Relaxed point defects in RuBiS (Pbca)

Each is one defect in a periodic cell, named by the atoms that it adds and removes. Nearby atoms may have rearranged, and its site needn't be the most stable one. Unless it was free, the lattice is the bulk crystal's, which may come from another functional.

One interstitial Bi atom (Bi33Ru32S32, charge +1), loosely relaxed in r2SCAN:
97
Lattice="0 0 -12.5799 11.8571 0 -6.2899 0 -12.5231 -6.2899" pbc="T T T"
Ru 10.592 -9.186 -22.763
Bi 9.698 -11.726 -22.047
S 11.015 -8.468 -20.572
S 6.717 -11.651 -20.542
Ru 7.077 -9.503 -19.589
Ru 10.661 -6.366 -19.583
Bi 3.825 -11.663 -18.917
Bi 9.687 -10.198 -18.887
Bi 8.048 -7.058 -18.853
Bi 9.734 -3.914 -18.847
Ru 1.021 -12.266 -18.328
Ru 4.747 -9.263 -18.11
S 6.724 -10.24 -17.379
S 11.037 -7.114 -17.396
S 6.744 -4 -17.353
S 11.032 -0.833 -17.425
S 0.645 -9.992 -17.342
S 5.117 -7.118 -17.145
S 2.21 -12.129 -16.561
Ru 10.661 -9.28 -16.484
Ru 7.099 -12.385 -16.436
Ru 7.095 -6.138 -16.427
Ru 10.668 -3.031 -16.421
Bi 9.71 -11.733 -15.781
Bi 8.054 -8.596 -15.723
Bi 2.156 -6.915 -15.718
Bi 9.709 -5.479 -15.726
Bi 8.051 -2.335 -15.71
Bi 3.826 -10.112 -15.647
Bi 3.788 -3.889 -15.636
Ru 1.167 -9.26 -15.126
Ru 4.747 -0.118 -14.982
Ru 4.765 -6.333 -14.946
S 11.031 -8.538 -14.273
S 6.813 -11.622 -14.216
S 6.736 -5.38 -14.232
S 11.011 -2.338 -14.217
Bi 0.753 -11.528 -14.117
S 5.13 -8.454 -13.995
S 0.775 -5.369 -13.998
S 5.11 -2.245 -14.005
Ru 7.091 -9.478 -13.288
Ru 10.64 -6.396 -13.301
Ru 7.065 -3.238 -13.279
Ru 10.536 -0.224 -13.275
Bi 9.679 -10.168 -12.613
Bi 2.119 -8.553 -12.593
Bi 8.028 -7.033 -12.569
Bi 9.684 -3.941 -12.563
Bi 7.982 -0.787 -12.561
Bi 3.824 -11.726 -12.502
Bi 3.782 -5.444 -12.539
Bi 2.076 -2.288 -12.497
Ru 4.747 -9.249 -11.829
Ru 1.153 -6.127 -11.829
Ru 4.72 -2.981 -11.8
Ru 1.188 -12.492 -11.718
S 6.714 -10.242 -11.1
S 10.991 -7.062 -11.099
S 6.707 -3.976 -11.084
S 11.026 -0.886 -11.092
S 0.785 -10.266 -10.929
S 5.099 -7.118 -10.874
S 0.784 -3.997 -10.849
S 5.119 -0.823 -10.847
Ru 7.075 -12.402 -10.157
Ru 7.068 -6.137 -10.138
Ru 10.635 -3.033 -10.118
Bi 3.776 -10.169 -9.424
Bi 8.003 -8.593 -9.433
Bi 2.115 -7.061 -9.431
Bi 9.676 -5.462 -9.406
Bi 3.863 -4.035 -9.422
Bi 8.041 -2.337 -9.417
Ru 1.148 -9.487 -8.755
Ru 4.753 -6.407 -8.665
Bi 2.59 -1.348 -8.718
Ru 1.108 -3.412 -8.595
Ru 4.906 -0.149 -8.569
S 0.697 -11.62 -7.897
S 6.739 -5.422 -7.929
S 11.007 -2.259 -7.947
S 5.103 -8.541 -7.733
S 0.754 -5.489 -7.742
S 5.212 -2.324 -7.684
Ru 10.601 -0.105 -7.071
Ru 7.123 -3.281 -6.967
Bi 2.129 -8.536 -6.336
Bi 8.05 -0.798 -6.273
Bi 3.799 -5.479 -6.234
Bi 2.069 -2.471 -5.991
Ru 1.143 -6.122 -5.542
Ru 4.761 -3.04 -5.494
S 5.118 -0.885 -4.573
S 0.706 -4.071 -4.484
Bi 2.127 -0.791 -3.052
Ru 1.142 -3.231 -2.339

One interstitial Bi atom (Bi33Ru32S32, charge +3), loosely relaxed in r2SCAN:
97
Lattice="0 0 -12.5799 11.8571 0 -6.2899 0 -12.5231 -6.2899" pbc="T T T"
Ru 10.646 -9.306 -22.705
Bi 9.687 -11.816 -21.996
S 11.584 -7.619 -21.415
S 6.672 -11.697 -20.516
Bi 10.839 -9.381 -19.844
Ru 6.973 -9.546 -19.552
Ru 10.693 -6.381 -19.614
Bi 8.031 -7.098 -18.885
Bi 9.702 -3.941 -18.868
Bi 3.766 -11.758 -18.829
Bi 9.065 -10.767 -18.234
Ru 1.162 -12.431 -18.085
Ru 4.654 -9.272 -18.111
S 11.039 -7.163 -17.388
S 6.712 -4.029 -17.408
S 6.53 -10.199 -17.283
S 11.057 -0.906 -17.342
S 0.781 -10.289 -17.168
S 5.092 -7.118 -17.183
Ru 7.109 -12.403 -16.456
Ru 7.082 -6.171 -16.455
Ru 10.619 -9.355 -16.363
Ru 10.669 -3.047 -16.441
Bi 2.279 -7 -15.79
Bi 9.697 -5.503 -15.77
Bi 8.025 -2.401 -15.751
Bi 3.788 -10.199 -15.658
Bi 8.017 -8.592 -15.666
Bi 3.8 -3.918 -15.685
Bi 9.776 -11.84 -15.544
Ru 1.214 -9.513 -14.987
Ru 4.723 -0.153 -14.966
Ru 4.776 -6.397 -14.948
S 6.741 -5.437 -14.26
S 11.042 -2.307 -14.254
S 6.735 -11.69 -14.228
S 11.033 -8.567 -14.232
S 0.83 -11.77 -14.011
S 5.127 -8.547 -14.004
S 0.87 -5.331 -13.958
S 5.089 -2.303 -14.022
Ru 10.661 -6.391 -13.379
Ru 7.082 -9.541 -13.268
Ru 7.059 -3.33 -13.316
Ru 10.646 -0.203 -13.272
Bi 8.024 -7.076 -12.572
Bi 9.724 -3.957 -12.603
Bi 7.966 -0.958 -12.632
Bi 3.791 -11.774 -12.526
Bi 9.698 -10.224 -12.543
Bi 2.152 -8.619 -12.511
Bi 3.805 -5.503 -12.528
Bi 2.121 -2.361 -12.529
Ru 1.137 -12.441 -11.811
Ru 4.742 -9.309 -11.809
Ru 1.16 -6.162 -11.811
Ru 4.744 -3.042 -11.824
S 10.944 -7.082 -11.247
S 6.707 -10.289 -11.072
S 6.704 -4.033 -11.097
S 11.045 -0.918 -11.065
S 0.753 -10.287 -10.866
S 5.094 -7.165 -10.868
S 0.792 -4.013 -10.87
S 5.114 -0.883 -10.875
Ru 7.068 -12.436 -10.137
Ru 7.062 -6.177 -10.15
Ru 10.671 -3.046 -10.139
Bi 9.625 -5.431 -9.468
Bi 3.759 -10.211 -9.39
Bi 8.005 -8.646 -9.397
Bi 2.108 -7.081 -9.387
Bi 3.786 -3.943 -9.396
Bi 8.035 -2.367 -9.446
Bi 2.149 -0.843 -9.407
Ru 1.138 -9.54 -8.674
Ru 4.731 -6.408 -8.683
Ru 1.165 -3.272 -8.683
Ru 4.761 -0.141 -8.68
S 6.707 -5.431 -7.951
S 11.056 -2.316 -7.934
S 0.787 -5.42 -7.763
S 0.796 -11.697 -7.699
S 5.047 -8.545 -7.738
S 5.107 -2.29 -7.739
Ru 7.076 -3.278 -7.022
Ru 10.682 -0.183 -6.93
Bi 2.055 -8.633 -6.264
Bi 3.775 -5.474 -6.279
Bi 8.03 -0.833 -6.265
Bi 2.105 -2.376 -6.242
Ru 1.143 -6.175 -5.568
Ru 4.742 -3.033 -5.538
S 0.784 -4.018 -4.587
S 5.097 -0.895 -4.577
Bi 2.109 -0.807 -3.096
Ru 1.174 -3.254 -2.382

One interstitial Bi atom (Bi33Ru32S32, charge +5), loosely relaxed in r2SCAN:
97
Lattice="0 0 -12.5799 11.8571 0 -6.2899 0 -12.5231 -6.2899" pbc="T T T"
Ru 10.632 -9.277 -22.782
Bi 9.676 -11.759 -22.036
S 11.201 -7.992 -21.034
S 6.655 -11.679 -20.549
Ru 6.927 -9.51 -19.611
Ru 10.654 -6.333 -19.63
Bi 11.241 -9.876 -19.343
Bi 3.754 -11.745 -18.861
Bi 8.004 -7.073 -18.906
Bi 9.693 -3.899 -18.89
Bi 8.869 -10.737 -18.224
Ru 1.154 -12.419 -18.105
Ru 4.612 -9.242 -18.135
S 11.024 -7.118 -17.416
S 6.695 -4.02 -17.434
S 11.047 -0.887 -17.362
S 6.451 -10.157 -17.273
S 0.763 -10.275 -17.187
S 5.05 -7.104 -17.195
Ru 7.106 -12.376 -16.484
Ru 7.052 -6.156 -16.481
Ru 10.663 -3.033 -16.462
Ru 10.644 -9.32 -16.435
Bi 9.68 -5.482 -15.762
Bi 8.015 -2.391 -15.781
Bi 3.763 -10.193 -15.676
Bi 8.009 -8.56 -15.685
Bi 2.133 -6.986 -15.739
Bi 3.777 -3.924 -15.713
Bi 9.792 -11.818 -15.588
Ru 1.195 -9.5 -14.996
Ru 4.737 -6.403 -14.976
Ru 4.717 -0.146 -14.995
S 6.745 -11.671 -14.258
S 11.022 -8.538 -14.27
S 6.711 -5.429 -14.287
S 11.032 -2.297 -14.278
S 0.924 -11.877 -14.098
S 5.074 -2.3 -14.053
S 5.127 -8.542 -14.037
S 0.824 -5.341 -14.009
Ru 10.65 -6.395 -13.361
Ru 7.083 -9.529 -13.3
Ru 7.044 -3.322 -13.345
Ru 10.686 -0.148 -13.332
Bi 7.977 -0.959 -12.671
Bi 3.824 -11.774 -12.551
Bi 9.691 -10.202 -12.59
Bi 8.014 -7.062 -12.585
Bi 9.711 -3.942 -12.617
Bi 2.107 -2.364 -12.564
Bi 2.245 -8.551 -12.528
Bi 3.81 -5.481 -12.549
Ru 1.169 -12.444 -11.838
Ru 4.764 -9.294 -11.831
Ru 1.154 -6.154 -11.842
Ru 4.74 -3.024 -11.846
S 10.976 -7.09 -11.201
S 6.721 -10.286 -11.103
S 6.701 -4.017 -11.12
S 11.048 -0.893 -11.113
S 5.109 -7.152 -10.88
S 0.777 -4.012 -10.896
S 5.125 -0.866 -10.917
S 0.884 -10.3 -10.799
Ru 7.066 -12.425 -10.161
Ru 7.072 -6.161 -10.156
Ru 10.658 -3.009 -10.166
Bi 9.644 -5.419 -9.496
Bi 8.028 -2.345 -9.47
Bi 2.211 -0.899 -9.495
Bi 3.781 -10.189 -9.406
Bi 7.995 -8.643 -9.406
Bi 2.096 -7.05 -9.389
Bi 3.792 -3.94 -9.415
Ru 1.136 -9.516 -8.664
Ru 4.729 -6.395 -8.694
Ru 1.155 -3.269 -8.708
Ru 4.781 -0.137 -8.711
S 6.701 -5.398 -7.977
S 11.045 -2.281 -7.963
S 0.769 -5.402 -7.759
S 5.109 -2.265 -7.753
S 0.796 -11.676 -7.706
S 5.013 -8.501 -7.75
Ru 7.069 -3.261 -7.052
Ru 10.682 -0.161 -6.96
Bi 2.039 -8.602 -6.254
Bi 3.756 -5.464 -6.282
Bi 2.106 -2.38 -6.271
Bi 8.031 -0.812 -6.287
Ru 1.116 -6.148 -5.555
Ru 4.737 -3.021 -5.562
S 0.769 -3.994 -4.607
S 5.098 -0.897 -4.594
Bi 2.108 -0.804 -3.111
Ru 1.153 -3.248 -2.408

One interstitial Bi atom (Bi33Ru32S32, charge -1), relaxed in r2SCAN:
97
Lattice="0 0 -12.5799 11.8571 0 -6.2899 0 -12.5231 -6.2899" pbc="T T T"
Ru 10.591 -9.201 -22.76
Bi 9.692 -11.732 -22.02
S 11.016 -8.484 -20.565
S 6.72 -11.663 -20.536
Ru 7.078 -9.508 -19.584
Ru 10.655 -6.365 -19.583
Bi 3.868 -11.607 -19.011
Bi 9.686 -10.203 -18.877
Bi 8.044 -7.061 -18.855
Bi 9.729 -3.912 -18.837
Ru 1.003 -12.195 -18.359
Ru 4.749 -9.241 -18.113
S 6.72 -10.252 -17.373
S 11.032 -7.11 -17.39
S 6.739 -3.998 -17.353
S 11.066 -0.798 -17.386
S 0.648 -10.05 -17.324
S 5.117 -7.11 -17.148
S 2.582 -12.164 -16.873
Ru 10.65 -9.267 -16.474
Ru 7.133 -12.403 -16.4
Ru 7.099 -6.142 -16.429
Ru 10.668 -3.026 -16.405
Bi 9.704 -11.719 -15.759
Bi 3.798 -10.137 -15.662
Bi 8.042 -8.602 -15.719
Bi 2.158 -6.935 -15.715
Bi 9.712 -5.471 -15.717
Bi 8.052 -2.337 -15.701
Bi 3.779 -3.9 -15.644
Ru 1.162 -9.284 -15.125
Ru 4.762 -6.342 -14.952
Ru 4.758 -0.146 -14.998
S 11.021 -8.534 -14.26
S 6.791 -11.633 -14.203
S 6.734 -5.393 -14.227
S 11.014 -2.329 -14.198
Bi 0.766 -11.577 -14.096
S 5.119 -8.461 -13.992
S 0.774 -5.379 -14.007
S 5.107 -2.268 -14.007
Ru 7.086 -9.479 -13.282
Ru 10.642 -6.393 -13.29
Ru 7.069 -3.245 -13.278
Ru 10.51 -0.224 -13.236
Bi 9.668 -10.175 -12.602
Bi 2.102 -8.573 -12.594
Bi 8.03 -7.039 -12.564
Bi 9.688 -3.941 -12.554
Bi 7.976 -0.81 -12.553
Bi 3.809 -11.732 -12.507
Bi 3.772 -5.447 -12.543
Bi 2.086 -2.273 -12.509
Ru 4.737 -9.255 -11.825
Ru 1.148 -6.132 -11.831
Ru 4.737 -3.007 -11.798
Ru 1.155 -12.467 -11.641
S 6.707 -10.246 -11.095
S 10.997 -7.075 -11.091
S 6.714 -3.985 -11.078
S 11.008 -0.877 -11.054
S 0.773 -10.259 -10.903
S 5.094 -7.107 -10.876
S 0.787 -3.987 -10.858
S 5.212 -0.883 -10.855
Ru 7.077 -12.41 -10.155
Ru 7.068 -6.137 -10.135
Ru 10.635 -3.039 -10.109
Bi 3.762 -10.167 -9.441
Bi 8.002 -8.597 -9.428
Bi 2.113 -7.044 -9.426
Bi 9.679 -5.469 -9.406
Bi 3.823 -3.987 -9.401
Bi 8.049 -2.344 -9.4
Bi 2.433 -1.178 -8.76
Ru 1.138 -9.467 -8.749
Ru 4.741 -6.391 -8.668
Ru 1.131 -3.394 -8.615
Ru 4.893 -0.185 -8.573
S 0.687 -11.6 -7.897
S 6.724 -5.421 -7.927
S 11.008 -2.259 -7.935
S 5.103 -8.537 -7.745
S 0.752 -5.469 -7.735
S 5.181 -2.326 -7.699
Ru 10.584 -0.105 -7.07
Ru 7.111 -3.277 -6.969
Bi 2.114 -8.542 -6.318
Bi 8.047 -0.8 -6.269
Bi 3.787 -5.477 -6.238
Bi 2.073 -2.437 -6.008
Ru 1.143 -6.128 -5.533
Ru 4.753 -3.043 -5.502
S 5.113 -0.887 -4.588
S 0.716 -4.053 -4.498
Bi 2.132 -0.796 -3.036
Ru 1.142 -3.24 -2.336

One interstitial Bi atom (Bi33Ru32S32, charge -3), loosely relaxed in r2SCAN:
97
Lattice="0 0 -12.5799 11.8571 0 -6.2899 0 -12.5231 -6.2899" pbc="T T T"
Ru 10.692 -9.279 -22.728
Bi 9.738 -11.736 -21.987
S 11.049 -8.561 -20.52
Ru 7.088 -9.451 -19.569
Ru 10.677 -6.401 -19.6
Bi 6.422 -12.115 -19.285
Bi 9.712 -10.242 -18.878
Bi 8.067 -7.034 -18.867
Bi 9.72 -3.951 -18.853
Bi 3.557 -11.655 -18.83
Ru 1.085 -12.413 -18.086
Ru 4.718 -9.232 -18.078
S 11.052 -7.113 -17.384
S 6.746 -3.971 -17.376
S 11.012 -0.873 -17.369
S 6.728 -10.11 -17.281
S 0.777 -10.263 -17.166
S 5.121 -7.09 -17.169
Ru 10.682 -9.276 -16.461
Ru 7.108 -6.121 -16.461
Ru 7.158 -12.418 -16.382
Ru 10.687 -3.031 -16.432
Bi 9.73 -11.723 -15.728
Bi 3.774 -10.208 -15.67
Bi 8.132 -8.527 -15.727
Bi 2.125 -7.065 -15.693
Bi 9.724 -5.451 -15.721
Bi 3.784 -3.923 -15.686
Bi 8.073 -2.282 -15.718
Ru 1.177 -9.518 -14.971
Ru 4.723 -6.39 -14.985
Ru 4.517 -0.146 -14.962
S 6.736 -11.671 -14.266
S 6.707 -5.431 -14.25
S 11.04 -8.563 -14.247
S 11.098 -2.31 -14.234
S 5.104 -8.533 -14.074
S 0.875 -11.666 -14.037
S 0.8 -5.432 -14.029
S 5.119 -2.312 -14.035
Ru 7.094 -9.484 -13.404
Ru 10.701 -6.435 -13.305
Ru 7.11 -3.361 -13.307
Ru 10.818 -0.143 -13.309
Bi 9.721 -10.217 -12.58
Bi 2.145 -8.588 -12.56
Bi 8.055 -7.072 -12.602
Bi 9.76 -4.054 -12.569
Bi 3.855 -11.753 -12.519
Bi 3.79 -5.47 -12.542
Bi 2.13 -2.332 -12.541
Bi 8.545 -1.211 -12.357
Ru 4.772 -9.278 -11.855
Ru 1.24 -12.382 -11.813
Ru 1.173 -6.148 -11.82
Ru 4.755 -3.035 -11.805
S 6.838 -10.213 -11.295
S 11.062 -7.118 -11.095
S 6.743 -4.023 -11.104
S 11.171 -0.839 -11.057
S 0.815 -10.233 -10.892
S 5.125 -7.122 -10.89
S 0.81 -3.991 -10.885
S 5.09 -0.891 -10.818
Ru 7.285 -12.393 -10.4
Ru 7.1 -6.154 -10.156
Ru 10.692 -3.039 -10.146
Bi 3.705 -10.169 -9.469
Bi 8.107 -8.57 -9.467
Bi 2.126 -7.059 -9.406
Bi 9.725 -5.472 -9.426
Bi 3.797 -3.922 -9.394
Bi 8.066 -2.362 -9.391
Bi 2.13 -0.811 -9.413
S 6.318 -10.915 -8.881
Ru 1.147 -9.5 -8.666
Ru 4.747 -6.375 -8.67
Ru 1.19 -3.269 -8.685
Ru 4.742 -0.138 -8.621
S 6.718 -5.42 -7.955
S 11.053 -2.305 -7.941
S 0.805 -5.434 -7.754
S 0.758 -11.674 -7.745
S 5.05 -8.455 -7.684
S 5.122 -2.278 -7.716
Ru 7.091 -3.291 -7.019
Ru 10.664 -0.159 -7.025
Bi 8.093 -0.856 -6.364
Bi 2.162 -2.327 -6.264
Bi 2.099 -8.586 -6.25
Bi 3.8 -5.449 -6.247
Ru 1.18 -6.138 -5.536
Ru 4.76 -3.015 -5.52
S 0.816 -3.983 -4.597
S 5.173 -0.825 -4.56
Bi 2.078 -0.831 -3.101
Ru 1.166 -3.272 -2.385

One interstitial Bi atom (Bi33Ru32S32, charge +4, atomic moments summing to 0.9 μB), loosely relaxed in r2SCAN:
97
Lattice="0 0 -12.5799 11.8571 0 -6.2899 0 -12.5231 -6.2899" pbc="T T T"
Ru 10.635 -9.291 -22.787
Bi 9.679 -11.758 -22.031
S 11.222 -7.96 -21.062
S 6.656 -11.681 -20.546
Ru 6.934 -9.509 -19.603
Ru 10.652 -6.317 -19.613
Bi 11.235 -9.845 -19.377
Bi 3.754 -11.743 -18.863
Bi 8.013 -7.078 -18.904
Bi 9.686 -3.897 -18.885
Bi 8.883 -10.737 -18.231
Ru 1.157 -12.424 -18.109
Ru 4.618 -9.245 -18.139
S 11.023 -7.128 -17.409
S 6.698 -4.021 -17.431
S 11.045 -0.885 -17.359
S 6.46 -10.161 -17.275
S 0.765 -10.28 -17.195
S 5.052 -7.103 -17.195
Ru 7.103 -12.38 -16.48
Ru 7.055 -6.158 -16.476
Ru 10.665 -3.033 -16.456
Ru 10.644 -9.321 -16.418
Bi 9.682 -5.484 -15.764
Bi 8.018 -2.387 -15.78
Bi 3.767 -10.191 -15.68
Bi 8.011 -8.563 -15.684
Bi 2.136 -6.992 -15.737
Bi 3.776 -3.924 -15.715
Bi 9.787 -11.813 -15.584
Ru 1.202 -9.505 -15.006
Ru 4.737 -6.395 -14.979
Ru 4.716 -0.144 -14.997
S 6.74 -11.674 -14.254
S 11.022 -8.543 -14.257
S 6.713 -5.431 -14.28
S 11.035 -2.303 -14.273
S 0.912 -11.872 -14.099
S 5.075 -2.3 -14.056
S 5.123 -8.541 -14.037
S 0.818 -5.34 -14.01
Ru 10.648 -6.39 -13.36
Ru 7.081 -9.528 -13.298
Ru 7.046 -3.32 -13.344
Ru 10.683 -0.163 -13.33
Bi 7.98 -0.957 -12.666
Bi 3.818 -11.766 -12.552
Bi 9.686 -10.209 -12.589
Bi 8.016 -7.065 -12.581
Bi 3.803 -5.481 -12.552
Bi 9.71 -3.948 -12.612
Bi 2.107 -2.362 -12.566
Bi 2.24 -8.55 -12.531
Ru 4.739 -3.025 -11.85
Ru 1.165 -12.443 -11.841
Ru 4.761 -9.292 -11.83
Ru 1.15 -6.152 -11.838
S 10.972 -7.091 -11.199
S 6.72 -10.279 -11.097
S 6.701 -4.016 -11.119
S 11.045 -0.891 -11.106
S 5.105 -7.145 -10.882
S 0.778 -4.009 -10.896
S 5.122 -0.866 -10.916
S 0.875 -10.297 -10.806
Ru 7.064 -12.425 -10.162
Ru 7.069 -6.16 -10.156
Ru 10.661 -3.015 -10.166
Bi 9.644 -5.421 -9.486
Bi 8.031 -2.348 -9.467
Bi 2.205 -0.897 -9.492
Bi 3.778 -10.187 -9.404
Bi 8.002 -8.641 -9.405
Bi 2.096 -7.054 -9.392
Bi 3.791 -3.938 -9.419
Ru 1.138 -9.516 -8.666
Ru 4.723 -6.391 -8.698
Ru 1.159 -3.272 -8.706
Ru 4.774 -0.133 -8.714
S 6.7 -5.408 -7.968
S 11.045 -2.289 -7.961
S 5.02 -8.504 -7.755
S 0.77 -5.41 -7.761
S 5.105 -2.272 -7.759
S 0.793 -11.683 -7.713
Ru 7.065 -3.258 -7.045
Ru 10.682 -0.168 -6.96
Bi 2.042 -8.603 -6.256
Bi 3.756 -5.466 -6.283
Bi 2.107 -2.376 -6.268
Bi 8.032 -0.815 -6.289
Ru 1.117 -6.15 -5.557
Ru 4.736 -3.023 -5.562
S 0.77 -3.996 -4.608
S 5.097 -0.892 -4.6
Bi 2.108 -0.803 -3.114
Ru 1.156 -3.246 -2.411

One interstitial Bi atom (Bi33Ru32S32, charge -2, atomic moments summing to 0.9 μB), loosely relaxed in r2SCAN:
97
Lattice="0 0 -12.5799 11.8571 0 -6.2899 0 -12.5231 -6.2899" pbc="T T T"
Ru 10.695 -9.281 -22.726
Bi 9.732 -11.737 -21.986
S 11.052 -8.559 -20.52
Ru 7.104 -9.45 -19.573
Ru 10.683 -6.397 -19.593
Bi 6.409 -12.105 -19.28
Bi 9.718 -10.236 -18.881
Bi 8.07 -7.029 -18.868
Bi 9.724 -3.948 -18.854
Bi 3.542 -11.648 -18.842
Ru 1.086 -12.421 -18.082
Ru 4.719 -9.234 -18.076
S 11.056 -7.118 -17.384
S 6.744 -3.971 -17.377
S 11.008 -0.874 -17.369
S 6.735 -10.108 -17.279
S 0.779 -10.265 -17.165
S 5.115 -7.093 -17.17
Ru 10.684 -9.279 -16.459
Ru 7.105 -6.122 -16.46
Ru 7.151 -12.436 -16.387
Ru 10.683 -3.033 -16.429
Bi 9.733 -11.73 -15.724
Bi 3.777 -10.208 -15.67
Bi 8.134 -8.529 -15.726
Bi 2.127 -7.064 -15.692
Bi 9.729 -5.459 -15.723
Bi 3.786 -3.923 -15.69
Bi 8.07 -2.288 -15.721
Ru 1.178 -9.517 -14.97
Ru 4.738 -6.383 -14.984
Ru 4.535 -0.143 -14.976
S 6.742 -11.672 -14.265
S 6.721 -5.424 -14.253
S 11.04 -8.56 -14.246
S 11.099 -2.308 -14.235
S 5.107 -8.53 -14.073
S 0.869 -11.665 -14.038
S 0.806 -5.429 -14.028
S 5.116 -2.319 -14.038
Ru 7.095 -9.48 -13.404
Ru 10.696 -6.429 -13.305
Ru 7.115 -3.359 -13.3
Ru 10.812 -0.145 -13.306
Bi 9.727 -10.213 -12.578
Bi 2.142 -8.595 -12.556
Bi 8.052 -7.069 -12.602
Bi 9.766 -4.041 -12.573
Bi 3.852 -11.75 -12.523
Bi 3.797 -5.474 -12.542
Bi 2.122 -2.34 -12.539
Bi 8.529 -1.191 -12.361
Ru 4.774 -9.275 -11.857
Ru 1.236 -12.387 -11.815
Ru 1.176 -6.152 -11.824
Ru 4.753 -3.035 -11.812
S 6.836 -10.208 -11.296
S 11.064 -7.118 -11.092
S 6.739 -4.022 -11.101
S 11.166 -0.838 -11.059
S 0.817 -10.238 -10.889
S 5.124 -7.126 -10.887
S 0.807 -3.993 -10.884
S 5.07 -0.897 -10.817
Ru 7.263 -12.397 -10.378
Ru 7.098 -6.155 -10.155
Ru 10.692 -3.042 -10.146
Bi 3.711 -10.165 -9.47
Bi 8.112 -8.565 -9.471
Bi 2.125 -7.059 -9.405
Bi 9.731 -5.476 -9.427
Bi 3.798 -3.925 -9.395
Bi 8.061 -2.374 -9.394
Bi 2.124 -0.808 -9.408
S 6.336 -10.891 -8.875
Ru 1.146 -9.502 -8.664
Ru 4.748 -6.378 -8.672
Ru 1.19 -3.267 -8.686
Ru 4.75 -0.136 -8.625
S 6.723 -5.418 -7.957
S 11.049 -2.305 -7.943
S 0.756 -11.677 -7.742
S 5.056 -8.458 -7.685
S 0.808 -5.431 -7.749
S 5.12 -2.282 -7.719
Ru 7.091 -3.29 -7.018
Ru 10.664 -0.158 -7.021
Bi 8.089 -0.853 -6.359
Bi 2.098 -8.585 -6.25
Bi 3.798 -5.453 -6.251
Bi 2.158 -2.33 -6.26
Ru 1.178 -6.138 -5.537
Ru 4.759 -3.019 -5.523
S 0.815 -3.985 -4.596
S 5.163 -0.836 -4.57
Bi 2.079 -0.827 -3.1
Ru 1.164 -3.27 -2.384

One interstitial Ru atom (Bi32Ru33S32, charge +2), relaxed in r2SCAN:
97
Lattice="0 0 -12.5799 11.8571 0 -6.2899 0 -12.5231 -6.2899" pbc="T T T"
Ru 10.68 -9.279 -22.738
Bi 9.751 -11.745 -22.022
S 6.673 -11.449 -20.799
S 11.065 -8.537 -20.543
Ru 7.1 -9.506 -19.629
Ru 10.691 -6.385 -19.602
Bi 3.492 -11.615 -18.974
Bi 9.75 -10.189 -18.889
Bi 8.071 -7.028 -18.9
Bi 9.736 -3.93 -18.881
Ru 6.043 -11.839 -18.757
Ru 1.121 -12.418 -18.122
Ru 4.757 -9.275 -18.122
S 11.065 -7.119 -17.4
S 6.733 -4 -17.404
S 11.025 -0.882 -17.396
S 6.753 -10.182 -17.34
S 0.777 -10.258 -17.177
S 5.115 -7.122 -17.18
Ru 10.698 -9.275 -16.457
Ru 7.108 -6.155 -16.465
Ru 10.681 -3.026 -16.45
Ru 7.173 -12.444 -16.345
Bi 9.76 -11.736 -15.747
Bi 3.793 -10.189 -15.691
Bi 8.116 -8.56 -15.702
Bi 2.133 -7.05 -15.695
Bi 9.74 -5.48 -15.736
Bi 3.811 -3.922 -15.691
Bi 8.056 -2.37 -15.741
Ru 1.176 -9.513 -14.989
Ru 4.769 -6.392 -14.984
Ru 4.722 -0.072 -14.978
S 11.059 -8.538 -14.257
S 6.739 -5.414 -14.271
S 11.067 -2.283 -14.256
S 6.734 -11.662 -14.226
S 0.815 -11.674 -14.046
S 5.132 -8.539 -14.047
S 0.81 -5.41 -14.035
S 5.136 -2.28 -14.03
Ru 7.107 -9.504 -13.314
Ru 10.695 -6.389 -13.309
Ru 7.107 -3.304 -13.314
Ru 10.703 -0.129 -13.308
Bi 3.82 -11.742 -12.57
Bi 9.731 -10.186 -12.597
Bi 2.133 -8.604 -12.562
Bi 8.06 -7.048 -12.603
Bi 3.805 -5.488 -12.559
Bi 9.759 -3.946 -12.588
Bi 2.127 -2.363 -12.542
Bi 8.168 -0.939 -12.507
Ru 1.197 -12.411 -11.848
Ru 4.767 -9.283 -11.844
Ru 1.179 -6.149 -11.836
Ru 4.779 -3.036 -11.831
S 6.761 -10.238 -11.146
S 11.062 -7.124 -11.109
S 6.751 -4.037 -11.118
S 11.101 -0.868 -11.1
S 0.807 -10.252 -10.908
S 5.122 -7.127 -10.891
S 0.798 -4.001 -10.89
S 5.29 -0.962 -10.884
Ru 7.12 -12.408 -10.168
Ru 7.098 -6.153 -10.165
Ru 10.708 -3.035 -10.157
Bi 3.77 -10.135 -9.451
Bi 8.085 -8.58 -9.478
Bi 2.126 -7.042 -9.41
Bi 9.744 -5.486 -9.448
Bi 3.802 -3.92 -9.408
Bi 8.097 -2.393 -9.432
Bi 2.135 -0.8 -9.42
Ru 1.169 -9.511 -8.701
Ru 4.761 -6.386 -8.687
Ru 1.177 -3.255 -8.699
Ru 4.761 -0.119 -8.724
S 6.736 -5.399 -7.974
S 11.062 -2.288 -7.962
S 0.734 -11.675 -7.777
S 5.121 -2.278 -7.752
S 5.103 -8.497 -7.739
S 0.807 -5.405 -7.747
Ru 7.096 -3.263 -7.02
Ru 10.665 -0.133 -7.022
Bi 2.09 -8.588 -6.266
Bi 3.805 -5.465 -6.263
Bi 2.134 -2.353 -6.269
Bi 8.054 -0.809 -6.313
Ru 1.182 -6.144 -5.545
Ru 4.763 -3.014 -5.541
S 0.823 -3.997 -4.596
S 5.125 -0.866 -4.603
Bi 2.113 -0.796 -3.129
Ru 1.192 -3.256 -2.398
